Relaxed structures: CuGeF6

One point defect at a time was put into CuGeF6: F vacancy (site 2 of 3); Cu vacancy; Cu-on-Ge antisite. The perfect cell has 32 atoms. Its lattice was held, and the atoms relaxed.

CuGeF6 (P-1), spin-polarized, relaxed in r2SCAN+D3(BJ)-ATM:
{"group": "P-1", "cell": {"a": 4.795, "b": 4.908, "c": 5.152, "alpha": 63.26, "beta": 89.69, "gamma": 61.64}, "sites": [["Cu", "1a", 0, 0, 0], ["F", "2i", 0.1316, 0.1315, 0.2555], ["F", "2i", 0.255, 0.1389, 0.7383], ["F", "2i", 0.422, 0.4383, 0.278], ["Ge", "1f", 0.5, 0, 0.5]]}

A neutral F vacancy (site 2 of 3) in CuGeF6 (P-1), 32-atom cell, spin-polarized, relaxed in r2SCAN:
31
Lattice="-4.8493 -2.5984 -4.4669 -0.1632 6.1319 -4.3659 7.3149 -4.3478 -0.0515" pbc="T T T"
F 0.708 -0.739 -7.752
F -1.549 0.389 -7.755
F -4.242 1.732 -7.697
Ge -0.097 0.483 -6.659
Ge -4.916 0.465 -6.646
F 1.639 -2.561 -5.718
F -0.724 -0.805 -5.62
F 3.956 -0.581 -5.561
F -3.407 0.563 -5.597
F 1.399 0.565 -5.623
F -0.941 1.721 -5.603
F 1.829 3.386 -5.642
F -1.13 4.765 -5.567
Cu 0.102 -2.637 -4.549
Cu -2.474 1.789 -4.431
Cu 2.275 1.784 -4.401
Cu 7.113 1.751 -4.437
F 3.48 -5.733 -3.377
F -1.564 -2.615 -3.403
F 3.238 -2.411 -3.415
F 0.686 -4.312 -3.263
F 5.749 -1.335 -3.29
F 0.902 -1.44 -3.239
F 2.899 0.139 -3.227
F 0.631 1.753 -3.151
F -2.041 0.171 -2.785
Ge -2.339 -1.476 -2.35
Ge 2.419 -1.292 -2.258
F 3.937 -1.167 -1.283
F 6.586 -2.5 -1.117
F 1.55 -0.199 -1.114

A neutral F vacancy (site 2 of 3) in CuGeF6 (P-1), 32-atom cell, spin-polarized, relaxed in PBEsol:
31
Lattice="-4.8915 -2.6353 -4.4521 -0.1545 6.2747 -4.3948 7.3779 -4.4284 -0.0397" pbc="T T T"
F 0.743 -0.698 -7.766
F -1.562 0.391 -7.768
F -4.296 1.763 -7.699
Ge -0.088 0.524 -6.672
Ge -4.955 0.486 -6.64
F 1.633 -2.61 -5.707
F -0.675 -0.776 -5.618
F 4.013 -0.54 -5.551
F -3.426 0.609 -5.586
F 1.436 0.656 -5.644
F -0.96 1.761 -5.606
F -1.117 4.913 -5.585
Cu 0.105 -2.668 -4.539
Cu -2.491 1.84 -4.447
Cu 2.277 1.862 -4.413
Cu -0.184 6.222 -4.412
F 3.515 -5.881 -3.382
F -1.551 -2.604 -3.399
F 3.284 -2.416 -3.444
F 0.638 -4.391 -3.258
F 5.802 -1.38 -3.303
F 0.918 -1.484 -3.237
F 2.892 0.15 -3.227
F 0.662 1.805 -3.16
F 5.214 -4.233 -2.739
Ge -2.366 -1.485 -2.329
Ge 2.454 -1.306 -2.263
F 2.065 -2.791 -1.286
F 3.985 -1.155 -1.286
F 6.67 -2.531 -1.11
F 1.56 -0.233 -1.098

A neutral F vacancy (site 2 of 3) in CuGeF6 (P-1), 32-atom cell, spin-polarized, relaxed in r2SCAN+D3(BJ)-ATM:
31
Lattice="-4.8168 -2.573 -4.4695 -0.1665 6.0708 -4.363 7.265 -4.308 -0.049" pbc="T T T"
F -1.549 0.405 -7.757
F 0.687 -0.755 -7.75
F -4.198 1.728 -7.697
Ge -0.102 0.475 -6.655
Ge -4.886 0.464 -6.649
F 1.635 -2.517 -5.715
F -0.75 -0.805 -5.62
F 3.914 -0.589 -5.564
F -3.38 0.541 -5.6
F 1.389 0.531 -5.614
F -0.929 1.723 -5.602
F 1.781 3.349 -5.629
F -1.123 4.704 -5.562
Cu 0.1 -2.614 -4.548
Cu 7.059 1.739 -4.43
Cu -2.462 1.772 -4.429
Cu 2.262 1.759 -4.399
F 3.447 -5.649 -3.367
F -1.564 -2.619 -3.405
F 3.203 -2.418 -3.402
F 0.71 -4.268 -3.258
F 5.698 -1.301 -3.288
F 0.883 -1.407 -3.238
F 2.903 0.137 -3.228
F 0.613 1.721 -3.153
F -1.977 0.165 -2.819
Ge -2.319 -1.465 -2.355
Ge 2.399 -1.281 -2.253
F 3.916 -1.179 -1.277
F 6.519 -2.479 -1.116
F 1.547 -0.169 -1.116

A neutral Cu vacancy in CuGeF6 (P-1), 32-atom cell, spin-polarized, relaxed in r2SCAN:
{"group": "P-1", "cell": {"a": 7.087, "b": 7.529, "c": 8.51, "alpha": 64.45, "beta": 66.61, "gamma": 85.31}, "sites": [["Cu", "1e", 0.5, 0.5, 0], ["Cu", "2i", 0.2478, 0.7473, 0.5021], ["F", "2i", 0.0347, 0.255, 0.0725], ["F", "2i", 0.043, 0.2401, 0.4234], ["F", "2i", 0.0661, 0.1952, 0.7341], ["F", "2i", 0.1904, 0.5534, 0.7531], ["F", "2i", 0.2201, 0.5451, 0.0535], ["F", "2i", 0.2322, 0.5172, 0.4333], ["F", "2i", 0.2769, 0.9944, 0.5474], ["F", "2i", 0.3025, 0.9255, 0.2484], ["F", "2i", 0.3083, 0.9964, 0.9288], ["F", "2i", 0.4305, 0.3162, 0.2607], ["F", "2i", 0.4643, 0.2708, 0.5597], ["F", "2i", 0.469, 0.2738, 0.952], ["Ge", "1c", 0, 0.5, 0], ["Ge", "1d", 0.5, 0, 0], ["Ge", "2i", 0.2411, 0.2499, 0.5091]]}

A neutral Cu vacancy in CuGeF6 (P-1), 32-atom cell, spin-polarized, relaxed in PBEsol:
{"group": "P-1", "cell": {"a": 7.12, "b": 7.662, "c": 8.605, "alpha": 64.15, "beta": 66.69, "gamma": 86.02}, "sites": [["Cu", "1e", 0.5, 0.5, 0], ["Cu", "2i", 0.2481, 0.7464, 0.5025], ["F", "2i", 0.0315, 0.2573, 0.0709], ["F", "2i", 0.0419, 0.244, 0.4216], ["F", "2i", 0.0688, 0.1882, 0.7345], ["F", "2i", 0.1899, 0.5538, 0.7531], ["F", "2i", 0.2211, 0.5449, 0.0526], ["F", "2i", 0.2353, 0.5139, 0.4354], ["F", "2i", 0.2745, 0.9969, 0.5435], ["F", "2i", 0.3012, 0.9205, 0.2492], ["F", "2i", 0.3054, 0.9987, 0.9313], ["F", "2i", 0.4312, 0.318, 0.2608], ["F", "2i", 0.4651, 0.2666, 0.5612], ["F", "2i", 0.4679, 0.2687, 0.9565], ["Ge", "1c", 0, 0.5, 0], ["Ge", "1d", 0.5, 0, 0], ["Ge", "2i", 0.2416, 0.2497, 0.5076]]}

A neutral Cu vacancy in CuGeF6 (P-1), 32-atom cell, spin-polarized, relaxed in r2SCAN+D3(BJ)-ATM:
{"group": "P-1", "cell": {"a": 7.057, "b": 7.478, "c": 8.446, "alpha": 64.54, "beta": 66.58, "gamma": 84.91}, "sites": [["Cu", "1e", 0.5, 0.5, 0], ["Cu", "2i", 0.2478, 0.748, 0.5022], ["F", "2i", 0.0363, 0.2534, 0.0745], ["F", "2i", 0.0439, 0.2372, 0.4226], ["F", "2i", 0.0636, 0.1981, 0.735], ["F", "2i", 0.1925, 0.5512, 0.753], ["F", "2i", 0.2189, 0.5466, 0.0552], ["F", "2i", 0.2299, 0.5188, 0.4311], ["F", "2i", 0.2787, 0.9921, 0.5514], ["F", "2i", 0.3009, 0.9294, 0.2484], ["F", "2i", 0.3089, 0.9946, 0.9272], ["F", "2i", 0.4318, 0.3129, 0.2613], ["F", "2i", 0.4631, 0.2737, 0.5616], ["F", "2i", 0.4683, 0.2757, 0.9484], ["Ge", "1c", 0, 0.5, 0], ["Ge", "1d", 0.5, 0, 0], ["Ge", "2i", 0.2407, 0.2499, 0.51]]}

A neutral Cu-on-Ge antisite in CuGeF6 (P-1), 32-atom cell, spin-polarized, relaxed in r2SCAN:
32
Lattice="-4.8493 -2.5984 -4.4669 -0.1632 6.1319 -4.3659 7.3149 -4.3478 -0.0515" pbc="T T T"
F 0.721 -0.733 -7.734
F -1.6 0.389 -7.68
F -4.36 1.832 -7.613
Ge -0.103 0.457 -6.65
F -0.694 -0.889 -5.661
F 1.512 -2.718 -5.594
F -3.448 0.556 -5.587
F 1.365 0.557 -5.579
F 1.662 3.498 -5.629
F 4.228 -1.057 -5.523
F -0.949 1.654 -5.54
F 3.857 1.711 -5.5
F -1.016 4.966 -5.545
Cu -0.04 -2.586 -4.45
Cu -2.506 1.767 -4.416
Cu 2.342 1.772 -4.434
F -1.555 -2.525 -3.384
F -1.926 0.242 -3.361
F 3.318 -5.781 -3.339
F 0.641 -4.312 -3.256
F 3.251 -2.468 -3.344
F 0.938 -1.371 -3.305
F 5.75 -1.37 -3.297
F 0.79 1.904 -3.29
F 2.996 0.075 -3.223
Cu -2.425 -1.299 -2.233
Ge 2.405 -1.271 -2.234
Ge -0.082 3.066 -2.183
F 6.662 -2.646 -1.271
F 3.902 -1.203 -1.204
F 1.581 -0.082 -1.15
Cu 0 0 0

A neutral Cu-on-Ge antisite in CuGeF6 (P-1), 32-atom cell, spin-polarized, relaxed in PBEsol (doubtful):
32
Lattice="-4.8915 -2.6353 -4.4521 -0.1545 6.2747 -4.3948 7.3779 -4.4284 -0.0397" pbc="T T T"
F 0.765 -0.693 -7.771
F -1.597 0.403 -7.712
F -4.421 1.872 -7.636
Ge -0.08 0.5 -6.662
F -0.64 -0.879 -5.69
F 1.541 -2.739 -5.571
F -3.463 0.607 -5.621
F 1.415 0.612 -5.596
F 1.706 3.609 -5.633
F -1.044 5.213 -5.592
F 4.418 -1.06 -5.539
F -0.922 1.675 -5.548
F 3.836 1.657 -5.487
Cu -0.014 -2.629 -4.457
Cu -2.523 1.82 -4.423
Cu 2.345 1.84 -4.43
F -1.504 -2.446 -3.4
F 3.376 -6.002 -3.294
F 0.626 -4.398 -3.254
F 3.254 -2.464 -3.339
F 0.917 -1.4 -3.291
F 5.795 -1.396 -3.265
F -2.086 0.271 -3.348
F 0.79 1.95 -3.316
F 2.972 0.09 -3.196
Cu -2.446 -1.318 -2.226
Ge 2.412 -1.289 -2.225
Ge -0.077 3.137 -2.197
F 6.753 -2.661 -1.25
F 3.929 -1.192 -1.175
F 1.567 -0.096 -1.115
Cu 0 0 0

A neutral Cu-on-Ge antisite in CuGeF6 (P-1), 32-atom cell, spin-polarized, relaxed in r2SCAN+D3(BJ)-ATM:
32
Lattice="-4.8168 -2.573 -4.4695 -0.1665 6.0708 -4.363 7.265 -4.308 -0.049" pbc="T T T"
F 0.702 -0.751 -7.73
F -1.599 0.403 -7.68
F -4.306 1.816 -7.614
Ge -0.105 0.451 -6.649
F -0.716 -0.886 -5.659
F 1.509 -2.671 -5.595
F -3.421 0.527 -5.586
F 1.361 0.528 -5.577
F 1.62 3.458 -5.622
F 4.169 -1.048 -5.52
F -0.935 1.658 -5.541
F 3.835 1.716 -5.501
F -1.005 4.895 -5.538
Cu -0.042 -2.563 -4.45
Cu -2.492 1.749 -4.416
Cu 2.323 1.753 -4.432
F -1.554 -2.527 -3.38
F -1.887 0.238 -3.362
F 3.287 -5.705 -3.344
F 0.662 -4.268 -3.259
F 3.216 -2.468 -3.341
F 0.921 -1.338 -3.304
F 5.702 -1.337 -3.296
F 0.773 1.861 -3.286
F 2.998 0.076 -3.223
Cu -2.408 -1.286 -2.235
Ge 2.387 -1.261 -2.233
Ge -0.083 3.035 -2.182
F 6.588 -2.627 -1.267
F 3.881 -1.214 -1.201
F 1.58 -0.059 -1.152
Cu 0 0 0
